Relaxed structures from a DFT study of N on O's site in amorphous In-Ga-Zn oxide (In:Ga:Zn = 3:1:2)

They can include metastable forms and reference structures, such as a clean host or a free molecule. Learned potentials proposed many of the starting structures, and made any amorphous part.

A periodic cell (Ga12In36NO95Zn24, charge +1), relaxed in r2SCAN:
168
Lattice="13.0442 0 0 0 13.0442 0 0 0 13.0442" pbc="T T T"
O 11.659 9.957 0.09
O 3.336 0.102 0.173
O 5.934 1.543 0.234
In 2.256 11.347 0.549
O 8.972 1.645 0.616
O 8.526 7.221 0.718
O 1.207 8.006 0.73
O 8.341 10.284 0.738
In 7.509 0.18 0.829
Ga 12.219 1.474 0.799
O 0.935 1.841 0.894
O 9.57 4.278 0.966
In 10.441 11.405 1.042
O 6.391 4.545 1.235
O 3.652 5.656 1.273
O 11.93 12.79 1.29
O 3.506 2.485 1.528
Ga 7.852 8.661 1.533
O 6.001 8.902 1.497
O 4.23 11.267 1.596
Zn 5.208 7.003 1.717
N 8.444 11.477 1.725
In 10.105 6.146 1.796
In 12.771 9.061 1.82
In 4.547 0.583 1.865
Ga 9.494 2.76 2.015
Zn 4.457 4.074 2.132
O 11.338 2.386 2.247
In 2.185 6.915 2.229
O 1.217 10.98 2.34
O 11.188 7.795 2.549
O 6.41 0.244 2.692
In 1.918 1.91 2.782
O 11.368 10.431 2.788
O 3.79 8.037 2.961
In 4.654 9.903 3.024
O 11.563 5.213 3.208
O 8.44 9.002 3.213
In 12.549 12.08 3.187
O 8.306 2.791 3.361
O 0.907 3.58 3.424
In 7.205 4.683 3.354
Ga 12.105 3.523 3.507
O 5.906 6.495 3.523
O 0.803 8.054 3.478
O 5.491 3.432 3.637
O 8.769 6.044 3.561
O 0.825 0.47 3.85
O 3.473 0.648 3.778
In 7.864 11.289 3.816
O 2.76 5.642 3.871
Zn 2.35 12.057 3.888
Zn 10.292 9.207 3.957
In 6.79 1.609 4.242
In 12.261 6.865 4.231
In 7.027 8.031 4.398
O 6.203 10.15 4.358
O 3.344 10.504 4.535
Zn 1.818 9.233 4.701
O 11.374 12.762 4.746
Ga 1.732 4.475 4.824
In 4.066 6.928 4.925
O 7.885 12.991 5.044
O 11.925 2.993 5.268
O 9.253 10.473 5.28
Zn 4.833 3.903 5.401
O 11.455 8.419 5.38
Zn 8.909 5.795 5.527
O 2.902 3.296 5.584
O 7.487 4.44 5.624
In 12.619 1.098 5.696
O 0.409 5.524 5.7
O 0.909 10.776 5.654
O 5.419 8.22 5.948
O 5.581 2.058 5.97
O 2.568 7.996 5.96
In 3.484 1.31 6.069
O 8.073 7.616 6.101
In 4.624 10.199 6.269
In 10.317 12.065 6.349
O 4.839 5.555 6.43
O 1.404 0.645 6.551
Zn 12.036 4.407 6.604
Zn 12.625 9.66 6.558
O 10.496 5.725 6.691
O 3.638 12.165 6.696
Zn 1.256 6.951 6.893
Ga 1.751 11.876 6.875
Zn 7.346 12.572 6.854
In 8.256 9.615 7.02
In 7.132 3.169 7.224
Zn 10.994 7.565 7.156
O 6.407 10.941 7.169
O 11.173 0.769 7.316
In 6.377 6.958 7.455
O 11.838 11.084 7.63
O 7.783 1.186 7.672
O 12.858 8.039 7.654
O 9.067 11.451 7.905
Zn 10.192 2.19 7.993
O 3.66 1.503 8.25
Zn 3.995 5.324 8.157
O 9.796 8.645 8.193
O 4.049 9.744 8.338
O 8.903 3.515 8.385
O 11.515 3.848 8.396
Ga 9.879 5.096 8.406
O 8.105 6.067 8.368
O 2.28 6.409 8.426
Zn 3.782 12.692 8.599
O 7.166 8.679 8.664
O 1.575 11.81 8.715
Zn 12.619 12.618 8.716
O 6.013 4.057 8.774
Zn 3.323 8.018 8.852
O 4.994 6.893 9.139
O 3.092 3.978 9.2
In 5.873 10.349 9.246
In 10.5 10.386 9.19
O 0.098 1.309 9.296
In 1.98 2.086 9.416
Ga 8.657 7.625 9.499
In 7.762 0.688 9.643
Zn 0.132 8.095 9.557
O 10.266 6.436 9.703
Zn 7.316 4.964 9.912
O 7.296 11.767 9.935
In 4.738 2.936 9.974
In 1.709 5.31 10.179
O 1.905 8.728 10.173
O 4.298 11.804 10.194
In 12.162 2.835 10.263
In 2.465 10.709 10.335
O 11.438 12.048 10.31
O 9.496 1.502 10.445
O 11.906 9.296 10.445
O 6.082 1.45 10.488
O 13.008 6.377 10.475
O 0.991 3.456 10.805
Zn 5.878 7.535 10.8
O 9.163 9.285 10.78
O 7.652 6.693 10.868
O 3.293 1.649 11.046
Ga 11.384 5.861 11.094
O 10.878 4.125 11.178
O 6.134 9.462 11.24
Ga 10.524 0.233 11.332
Zn 12.554 10.822 11.506
O 2.819 6.361 11.578
In 7.906 10.774 11.626
In 4.865 0.236 11.678
O 7.587 4.012 11.745
O 1.187 11.551 11.805
O 4.773 3.976 11.906
In 10.639 8.519 12.01
O 11.499 1.611 12.138
In 9.425 3.086 12.149
Zn 2.128 8.117 12.07
O 9.435 12.164 12.289
O 3.226 9.824 12.373
Ga 4.151 5.596 12.508
O 6.291 11.923 12.636
O 11.041 6.68 12.706
O 5.536 6.813 12.675
Zn 2.469 1.916 12.776
Zn 7.415 5.963 12.755
Ga 6.231 3.325 12.883
In 5.172 10.12 12.987

A periodic cell (Ga12In36NO95Zn24, charge +1), relaxed in HSE06:
168
Lattice="13.0442 0 0 0 13.0442 0 0 0 13.0442" pbc="T T T"
O 11.643 9.948 0.09
O 3.352 0.097 0.177
O 5.934 1.551 0.22
O 8.954 1.644 0.62
In 2.286 11.343 0.555
O 1.212 8.015 0.742
In 7.494 0.184 0.847
Ga 12.202 1.469 0.804
O 8.504 7.2 0.759
O 8.29 10.307 0.764
O 0.917 1.825 0.895
O 9.576 4.27 0.97
In 10.435 11.392 1.054
O 6.367 4.536 1.254
O 3.657 5.682 1.276
O 11.895 12.791 1.304
O 3.485 2.492 1.531
Ga 7.846 8.663 1.541
O 5.995 8.894 1.489
O 4.25 11.255 1.594
Zn 5.217 6.999 1.725
N 8.441 11.468 1.723
In 10.078 6.129 1.823
In 12.735 9.007 1.799
In 4.535 0.611 1.86
Ga 9.481 2.755 2.018
Zn 4.451 4.075 2.13
O 11.327 2.392 2.246
In 2.199 6.934 2.239
O 1.269 11.047 2.354
O 11.179 7.768 2.546
O 6.382 0.283 2.674
In 1.896 1.905 2.774
O 11.403 10.409 2.77
O 3.791 8.046 2.979
In 4.659 9.902 3.023
O 11.574 5.214 3.215
O 8.445 8.982 3.218
In 12.564 12.072 3.166
O 8.285 2.783 3.353
O 0.908 3.577 3.423
In 7.19 4.676 3.365
Ga 12.107 3.522 3.503
O 5.918 6.51 3.536
O 0.795 8.054 3.463
O 5.482 3.441 3.647
O 8.771 5.994 3.57
O 3.444 0.653 3.746
O 0.786 0.497 3.835
In 7.881 11.282 3.817
O 2.76 5.651 3.869
Zn 2.372 12.051 3.851
Zn 10.303 9.202 3.96
In 6.769 1.616 4.237
In 12.272 6.86 4.224
O 6.221 10.147 4.33
In 7.015 8.05 4.406
O 3.374 10.503 4.547
Zn 1.843 9.225 4.7
O 11.4 12.703 4.749
Ga 1.737 4.476 4.812
In 4.07 6.927 4.931
O 7.847 12.99 5.01
O 11.928 2.973 5.258
O 9.257 10.475 5.278
Zn 4.828 3.902 5.414
O 11.468 8.399 5.375
Zn 8.879 5.777 5.541
O 2.894 3.298 5.589
O 7.469 4.407 5.629
In 12.623 1.077 5.657
O 0.412 5.513 5.692
O 0.937 10.743 5.68
O 2.559 7.962 5.945
O 5.412 8.233 5.942
O 5.563 2.049 5.965
In 3.466 1.321 6.089
O 8.056 7.625 6.098
In 4.646 10.217 6.27
O 4.841 5.568 6.439
In 10.364 12.028 6.361
O 1.397 0.622 6.522
Zn 12.03 4.399 6.586
Zn 12.647 9.643 6.575
O 10.488 5.713 6.687
O 3.647 12.179 6.696
Zn 7.362 12.572 6.829
Zn 1.256 6.932 6.9
Ga 1.768 11.869 6.871
In 8.269 9.615 7.022
In 7.122 3.154 7.231
Zn 10.999 7.553 7.152
O 6.431 10.933 7.159
O 11.194 0.754 7.285
In 6.369 6.984 7.454
O 11.856 11.07 7.647
O 7.747 1.177 7.684
O 12.859 8.022 7.661
Zn 10.231 2.205 7.927
O 9.095 11.431 7.891
Zn 3.996 5.342 8.173
O 9.802 8.642 8.194
O 3.612 1.513 8.256
O 8.915 3.497 8.338
O 4.089 9.754 8.324
O 11.516 3.831 8.388
Ga 9.873 5.08 8.389
O 8.092 6.062 8.351
O 2.281 6.422 8.446
Zn 3.743 12.702 8.61
O 7.177 8.685 8.659
O 1.6 11.813 8.715
Zn 12.631 12.632 8.725
O 6.021 4.028 8.79
Zn 3.334 8.038 8.852
O 5.007 6.91 9.135
O 3.1 3.997 9.228
In 5.891 10.363 9.24
In 10.508 10.384 9.189
O 0.105 1.328 9.312
In 1.977 2.117 9.441
Ga 8.661 7.614 9.473
In 7.738 0.702 9.647
Zn 0.15 8.098 9.564
O 10.257 6.409 9.685
Zn 7.305 4.976 9.906
O 7.308 11.774 9.93
In 4.729 2.946 9.995
In 1.71 5.332 10.192
O 1.923 8.752 10.178
O 4.288 11.811 10.203
In 12.161 2.844 10.267
O 11.429 12.061 10.31
O 11.92 9.315 10.435
In 2.466 10.726 10.357
O 6.046 1.438 10.468
O 9.442 1.491 10.502
O 12.998 6.376 10.474
O 0.977 3.487 10.789
Zn 5.898 7.559 10.8
O 9.177 9.308 10.779
O 7.664 6.705 10.85
O 3.282 1.659 11.057
Ga 11.372 5.853 11.083
O 10.873 4.113 11.183
O 6.146 9.489 11.24
Ga 10.506 0.233 11.344
Zn 12.538 10.849 11.517
O 2.813 6.362 11.598
In 7.916 10.789 11.621
In 4.861 0.241 11.68
O 7.588 4.026 11.762
O 1.195 11.521 11.832
O 4.775 3.986 11.913
In 10.661 8.531 11.969
O 11.494 1.602 12.14
Zn 2.152 8.132 12.08
In 9.416 3.085 12.158
O 9.458 12.13 12.299
O 3.253 9.832 12.387
Ga 4.156 5.605 12.513
O 6.302 11.939 12.629
Zn 7.425 5.976 12.736
O 11.01 6.699 12.671
O 5.547 6.806 12.658
Zn 2.466 1.913 12.792
Ga 6.23 3.335 12.892
In 5.195 10.137 12.992

A periodic cell (Ga12In36NO95Zn24, net moment 1 μB), relaxed in r2SCAN:
168
Lattice="13.0442 0 0 0 13.0442 0 0 0 13.0442" pbc="T T T"
O 11.791 9.989 0.069
O 3.351 0.104 0.168
O 5.924 1.517 0.24
O 8.928 9.694 0.195
In 2.251 11.356 0.537
O 8.915 1.734 0.575
O 1.234 8.006 0.716
Ga 12.192 1.443 0.792
In 7.521 0.214 0.896
O 0.917 1.787 0.892
O 9.642 4.283 0.983
O 8.262 6.937 1.012
In 10.34 11.254 1.005
O 11.81 12.763 1.211
O 6.35 4.468 1.262
O 3.674 5.66 1.269
Ga 7.973 8.676 1.381
O 6.122 9.002 1.432
O 3.479 2.485 1.545
O 4.222 11.269 1.584
Zn 5.303 7.044 1.663
In 10.068 6.151 1.835
In 12.789 9.065 1.79
In 4.509 0.584 1.895
Ga 9.5 2.759 2.01
Zn 4.472 4.063 2.124
N 8.703 11.967 2.099
In 2.241 6.945 2.21
O 11.341 2.361 2.262
O 1.214 11.056 2.334
O 11.209 7.781 2.517
O 6.334 0.296 2.759
In 1.88 1.92 2.792
O 11.409 10.407 2.774
O 3.866 8.075 2.883
In 4.736 9.94 3.014
O 8.5 9.119 3.079
In 12.465 12.14 3.107
O 11.524 5.213 3.241
In 7.208 4.713 3.337
O 8.306 2.821 3.35
O 0.91 3.636 3.385
Ga 12.107 3.531 3.495
O 5.928 6.526 3.493
O 0.836 8.071 3.455
O 5.488 3.466 3.675
O 8.749 6.099 3.653
O 0.741 0.505 3.832
O 3.4 0.644 3.799
O 2.782 5.683 3.87
Zn 10.305 9.251 3.938
In 7.882 11.419 3.929
Zn 2.289 12.037 3.866
In 12.281 6.882 4.199
In 6.78 1.672 4.278
In 7.159 8.035 4.277
O 6.279 10.176 4.347
O 3.378 10.514 4.507
Zn 1.843 9.247 4.689
O 11.347 12.762 4.745
Ga 1.737 4.513 4.802
In 4.118 6.967 4.884
O 7.879 0.061 5.167
O 11.953 3.004 5.256
O 11.483 8.445 5.341
O 9.265 10.493 5.293
Zn 4.818 3.927 5.428
O 2.882 3.317 5.575
O 7.489 4.405 5.639
Zn 8.879 5.791 5.593
In 12.591 1.096 5.691
O 0.412 5.55 5.686
O 0.943 10.784 5.652
O 2.599 8.006 5.938
O 5.447 8.265 5.893
O 5.552 2.082 6.013
In 3.46 1.324 6.066
O 8.068 7.651 6.058
In 4.618 10.213 6.259
O 4.838 5.592 6.429
In 10.288 12.116 6.362
O 1.383 0.656 6.543
Zn 12.617 9.696 6.533
Zn 12.035 4.407 6.59
O 10.51 5.729 6.682
O 3.631 12.185 6.704
Zn 1.268 6.984 6.872
Ga 1.748 11.895 6.883
In 8.234 9.644 6.986
Zn 7.345 12.621 6.954
Zn 11.015 7.576 7.104
O 6.384 10.986 7.169
O 11.139 0.814 7.325
In 7.113 3.183 7.262
In 6.365 7.005 7.41
O 12.87 8.074 7.639
O 11.84 11.13 7.61
O 7.815 1.24 7.763
O 9.038 11.491 7.906
Zn 10.1 2.17 8.095
O 9.809 8.677 8.076
Zn 4.002 5.346 8.169
O 3.637 1.524 8.256
O 8.103 6.114 8.313
O 4.029 9.769 8.334
O 11.497 3.855 8.385
Ga 9.903 5.118 8.401
O 2.266 6.424 8.418
O 8.863 3.582 8.476
O 7.146 8.705 8.61
Zn 3.776 12.717 8.609
O 1.569 11.839 8.721
Zn 12.594 12.655 8.727
O 5.986 4.086 8.791
Zn 3.31 8.036 8.844
O 4.987 6.925 9.114
In 10.502 10.395 9.147
O 3.082 4.004 9.209
In 5.864 10.364 9.232
O 0.082 1.34 9.312
In 1.967 2.107 9.436
Ga 8.676 7.676 9.431
O 10.282 6.489 9.64
Zn 0.097 8.13 9.558
In 7.768 0.695 9.726
Zn 7.359 4.981 9.859
In 4.721 2.953 9.991
O 7.254 11.789 9.964
In 1.684 5.343 10.173
O 1.893 8.746 10.16
O 4.305 11.827 10.204
In 12.141 2.882 10.26
In 2.47 10.724 10.323
O 11.418 12.077 10.322
O 9.542 1.534 10.4
O 11.886 9.339 10.435
O 6.078 1.479 10.521
O 12.999 6.433 10.527
O 9.154 9.309 10.547
O 0.975 3.491 10.804
O 7.676 6.718 10.828
Zn 5.887 7.537 10.771
O 3.288 1.654 11.055
Ga 11.334 5.971 11.1
O 10.88 4.208 11.166
O 6.113 9.464 11.204
Ga 10.51 0.252 11.365
Zn 12.578 10.854 11.486
O 2.832 6.368 11.563
In 7.933 10.724 11.602
In 4.895 0.23 11.705
O 7.586 4.038 11.747
O 1.212 11.601 11.781
O 4.776 3.972 11.917
Zn 2.12 8.121 12.047
In 10.514 8.682 12.035
O 11.473 1.665 12.139
In 9.454 3.153 12.153
O 9.353 12.225 12.293
O 3.219 9.835 12.355
Ga 4.152 5.596 12.508
Zn 7.426 5.937 12.679
O 5.542 6.813 12.653
O 10.839 6.789 12.663
O 6.374 11.881 12.707
Zn 2.463 1.9 12.787
Ga 6.24 3.299 12.88
In 5.164 10.126 12.962

A periodic cell (Ga12In36NO95Zn24, net moment 1 μB), relaxed in HSE06:
168
Lattice="13.0442 0 0 0 13.0442 0 0 0 13.0442" pbc="T T T"
O 11.767 9.979 0.076
O 3.361 0.098 0.173
O 5.924 1.528 0.213
O 8.916 9.688 0.19
In 2.275 11.35 0.546
O 8.901 1.735 0.577
O 1.24 8.014 0.729
Ga 12.173 1.435 0.795
In 7.503 0.226 0.901
O 0.897 1.776 0.892
O 9.652 4.275 0.985
O 8.277 6.935 1.008
In 10.323 11.247 1.012
O 11.779 12.761 1.227
O 6.335 4.464 1.28
O 3.683 5.686 1.273
Ga 7.977 8.669 1.385
O 6.125 9 1.424
O 3.461 2.488 1.549
O 4.239 11.264 1.584
Zn 5.316 7.042 1.669
In 12.758 9.022 1.77
In 4.497 0.605 1.89
In 10.054 6.13 1.862
Ga 9.488 2.756 2.013
Zn 4.462 4.066 2.128
N 8.674 11.957 2.091
In 2.253 6.963 2.219
O 11.33 2.365 2.259
O 1.242 11.093 2.336
O 11.205 7.757 2.513
O 6.317 0.348 2.733
In 1.859 1.907 2.781
O 11.421 10.392 2.758
O 3.871 8.082 2.9
In 4.733 9.94 3.011
O 8.5 9.088 3.086
In 12.476 12.123 3.092
O 11.557 5.215 3.233
O 8.285 2.815 3.34
In 7.197 4.709 3.345
O 0.916 3.621 3.39
O 0.83 8.07 3.442
Ga 12.113 3.528 3.486
O 5.945 6.546 3.506
O 8.764 6.034 3.65
O 5.481 3.482 3.686
O 0.713 0.514 3.814
O 3.38 0.652 3.772
Zn 2.309 12.037 3.849
O 2.781 5.69 3.868
Zn 10.31 9.242 3.937
In 7.896 11.427 3.939
In 12.293 6.879 4.19
In 6.757 1.688 4.275
In 7.126 8.075 4.29
O 6.287 10.189 4.317
O 3.399 10.513 4.517
Zn 1.861 9.238 4.691
Ga 1.741 4.512 4.794
O 11.375 12.707 4.753
In 4.118 6.967 4.891
O 7.829 0.071 5.14
O 11.951 2.984 5.238
O 11.492 8.425 5.337
O 9.263 10.5 5.294
Zn 4.816 3.932 5.445
O 2.879 3.324 5.587
O 7.479 4.37 5.648
Zn 8.848 5.782 5.599
In 12.585 1.081 5.664
O 0.41 5.534 5.681
O 0.964 10.752 5.68
O 2.583 7.969 5.923
O 5.435 8.285 5.885
O 5.538 2.081 6.017
O 8.053 7.665 6.045
In 3.442 1.34 6.089
In 4.645 10.244 6.257
O 4.846 5.611 6.435
In 10.345 12.074 6.38
O 1.371 0.635 6.512
Zn 12.014 4.388 6.569
Zn 12.638 9.673 6.553
O 10.497 5.716 6.679
O 3.635 12.203 6.697
Zn 1.264 6.958 6.882
Ga 1.76 11.891 6.88
Zn 7.385 12.623 6.941
In 8.252 9.644 6.991
Zn 11.017 7.561 7.101
O 6.41 10.988 7.162
O 11.147 0.802 7.306
In 7.102 3.173 7.272
In 6.36 7.037 7.409
O 12.868 8.054 7.649
O 11.86 11.111 7.634
O 7.832 1.242 7.774
O 9.068 11.473 7.895
Zn 10.081 2.155 8.076
O 9.816 8.673 8.077
Zn 4.014 5.366 8.186
O 3.586 1.531 8.261
O 8.09 6.125 8.29
O 4.067 9.784 8.312
O 11.472 3.825 8.371
Ga 9.898 5.103 8.388
O 2.274 6.437 8.434
O 8.845 3.586 8.482
O 7.157 8.718 8.603
Zn 3.73 12.722 8.618
O 1.6 11.843 8.722
Zn 12.601 12.669 8.742
O 5.984 4.065 8.8
Zn 3.319 8.061 8.836
O 4.997 6.95 9.107
O 3.094 4.022 9.235
In 5.88 10.377 9.225
In 10.513 10.383 9.155
O 0.092 1.356 9.328
Ga 8.68 7.669 9.413
In 1.965 2.139 9.459
O 10.271 6.463 9.628
Zn 0.107 8.138 9.57
In 7.746 0.704 9.733
Zn 7.373 4.974 9.839
In 4.715 2.97 10.017
O 7.27 11.791 9.956
In 12.138 2.894 10.25
In 1.693 5.366 10.182
O 1.91 8.77 10.165
O 4.293 11.833 10.213
In 2.47 10.74 10.349
O 11.415 12.08 10.325
O 9.508 1.521 10.423
O 11.885 9.343 10.443
O 6.037 1.457 10.482
O 12.993 6.426 10.511
O 9.159 9.313 10.543
O 0.958 3.524 10.776
O 7.681 6.715 10.805
Zn 5.906 7.555 10.768
O 3.277 1.67 11.067
Ga 11.331 5.967 11.088
O 10.882 4.2 11.171
O 6.12 9.487 11.2
Ga 10.497 0.25 11.366
Zn 12.559 10.862 11.507
O 2.83 6.369 11.582
In 7.941 10.731 11.596
In 4.885 0.237 11.704
O 7.597 4.037 11.761
O 1.214 11.567 11.809
O 4.785 3.986 11.927
In 10.502 8.685 12.029
O 11.462 1.657 12.14
Zn 2.144 8.134 12.058
In 9.458 3.152 12.163
O 9.368 12.203 12.296
O 3.245 9.842 12.372
Ga 4.163 5.608 12.516
O 5.557 6.811 12.643
O 10.838 6.801 12.634
Zn 7.446 5.954 12.657
O 6.379 11.896 12.696
Zn 2.459 1.897 12.804
Ga 6.246 3.314 12.891
In 5.187 10.142 12.964

A periodic cell (Ga12In36NO95Zn24, charge -1), relaxed in r2SCAN:
168
Lattice="13.0442 0 0 0 13.0442 0 0 0 13.0442" pbc="T T T"
O 11.741 10.008 0.092
O 3.343 0.104 0.188
O 8.905 9.667 0.163
O 5.93 1.487 0.288
O 8.848 1.782 0.496
In 2.25 11.347 0.549
O 1.234 8.018 0.716
Ga 12.205 1.424 0.762
O 0.917 1.833 0.874
In 7.548 0.17 0.972
O 9.676 4.262 1.001
O 8.256 6.917 1.015
In 10.254 11.278 1.051
O 11.882 12.72 1.109
O 6.356 4.454 1.266
O 3.689 5.67 1.28
Ga 7.979 8.666 1.377
O 6.123 8.98 1.436
O 3.479 2.488 1.557
O 4.217 11.253 1.583
Zn 5.315 7.042 1.672
In 10.067 6.137 1.844
In 12.778 9.08 1.788
In 4.507 0.585 1.916
Ga 9.492 2.691 1.981
Zn 4.484 4.059 2.13
O 11.342 2.318 2.248
In 2.249 6.963 2.212
N 8.858 12.22 2.193
O 1.204 11.062 2.34
O 11.225 7.761 2.503
O 6.285 0.264 2.834
In 1.867 1.915 2.784
O 11.424 10.395 2.797
O 3.875 8.088 2.897
In 4.766 9.956 3.028
O 8.53 9.07 3.07
In 12.412 12.173 3.064
O 11.542 5.2 3.233
O 8.309 2.807 3.333
In 7.22 4.699 3.329
O 0.907 3.631 3.387
Ga 12.099 3.508 3.475
O 5.941 6.526 3.503
O 0.843 8.075 3.454
O 5.497 3.464 3.681
O 8.767 6.063 3.653
O 0.709 0.512 3.808
O 3.366 0.641 3.812
In 7.944 11.466 3.84
O 2.779 5.686 3.869
Zn 2.249 12.029 3.866
Zn 10.307 9.262 3.952
In 12.287 6.877 4.185
In 6.824 1.649 4.302
In 7.151 8.067 4.275
O 6.328 10.198 4.335
O 3.386 10.522 4.507
Zn 1.855 9.244 4.69
Ga 1.736 4.511 4.8
O 11.373 12.737 4.767
In 4.124 6.965 4.881
O 7.925 0.056 5.219
O 11.947 2.993 5.24
O 11.491 8.434 5.338
O 9.259 10.488 5.29
Zn 4.829 3.922 5.427
O 2.887 3.325 5.585
O 7.503 4.378 5.646
Zn 8.87 5.79 5.592
In 12.582 1.089 5.698
O 0.41 5.544 5.688
O 0.961 10.773 5.663
O 2.599 7.994 5.938
O 5.442 8.28 5.885
O 5.559 2.074 6.019
O 8.06 7.647 6.049
In 3.462 1.322 6.057
In 4.621 10.229 6.256
In 10.235 12.145 6.343
O 4.849 5.593 6.428
O 1.385 0.651 6.53
Zn 12.599 9.709 6.52
Zn 12.016 4.393 6.57
O 10.508 5.729 6.675
O 3.634 12.192 6.712
Zn 1.259 6.983 6.871
Ga 1.752 11.894 6.888
In 8.231 9.656 6.972
Zn 7.331 12.625 6.975
Zn 11.019 7.574 7.102
O 6.37 10.992 7.183
O 11.113 0.825 7.325
In 7.104 3.178 7.275
In 6.367 7.016 7.401
O 12.871 8.085 7.639
O 11.825 11.142 7.595
O 7.807 1.245 7.803
O 9.028 11.495 7.917
O 9.81 8.686 8.06
Zn 10.046 2.136 8.156
Zn 4.021 5.337 8.174
O 3.638 1.527 8.256
O 8.103 6.126 8.298
O 4.019 9.77 8.324
O 11.48 3.851 8.37
Ga 9.905 5.117 8.393
O 2.272 6.415 8.408
O 8.836 3.604 8.521
O 7.144 8.711 8.596
Zn 3.768 12.721 8.62
O 1.571 11.842 8.725
Zn 12.582 12.661 8.71
O 5.974 4.088 8.799
Zn 3.305 8.036 8.825
O 4.986 6.93 9.105
In 10.506 10.402 9.141
O 3.097 4.007 9.229
In 5.849 10.357 9.234
O 0.091 1.345 9.286
In 1.975 2.112 9.439
Ga 8.679 7.687 9.416
O 10.291 6.5 9.617
Zn 0.093 8.152 9.56
In 7.768 0.683 9.766
Zn 7.386 4.968 9.844
In 4.73 2.952 10.019
O 7.222 11.788 9.966
In 12.133 2.88 10.232
In 1.688 5.351 10.169
O 1.9 8.738 10.157
O 4.292 11.828 10.213
O 9.579 1.529 10.331
In 2.458 10.723 10.333
O 11.438 12.085 10.313
O 11.887 9.353 10.446
O 13.007 6.447 10.519
O 9.151 9.315 10.526
O 6.091 1.489 10.569
O 0.964 3.499 10.78
O 7.685 6.716 10.813
Zn 5.892 7.526 10.762
O 3.292 1.645 11.06
O 10.887 4.225 11.137
Ga 11.338 5.991 11.082
O 6.101 9.45 11.196
Ga 10.514 0.255 11.351
Zn 12.545 10.88 11.534
O 2.833 6.351 11.58
In 7.922 10.724 11.6
In 4.907 0.213 11.735
O 7.582 4.048 11.746
O 1.207 11.587 11.794
O 4.782 3.945 11.952
Zn 2.129 8.115 12.047
In 10.499 8.696 12.037
O 11.467 1.679 12.118
In 9.47 3.196 12.152
O 9.345 12.22 12.238
O 3.219 9.826 12.357
Ga 4.164 5.581 12.519
O 5.548 6.803 12.643
O 10.828 6.793 12.643
Zn 7.428 5.935 12.666
O 6.357 11.867 12.708
Zn 2.48 1.903 12.795
Ga 6.27 3.262 12.9
In 5.166 10.112 12.967
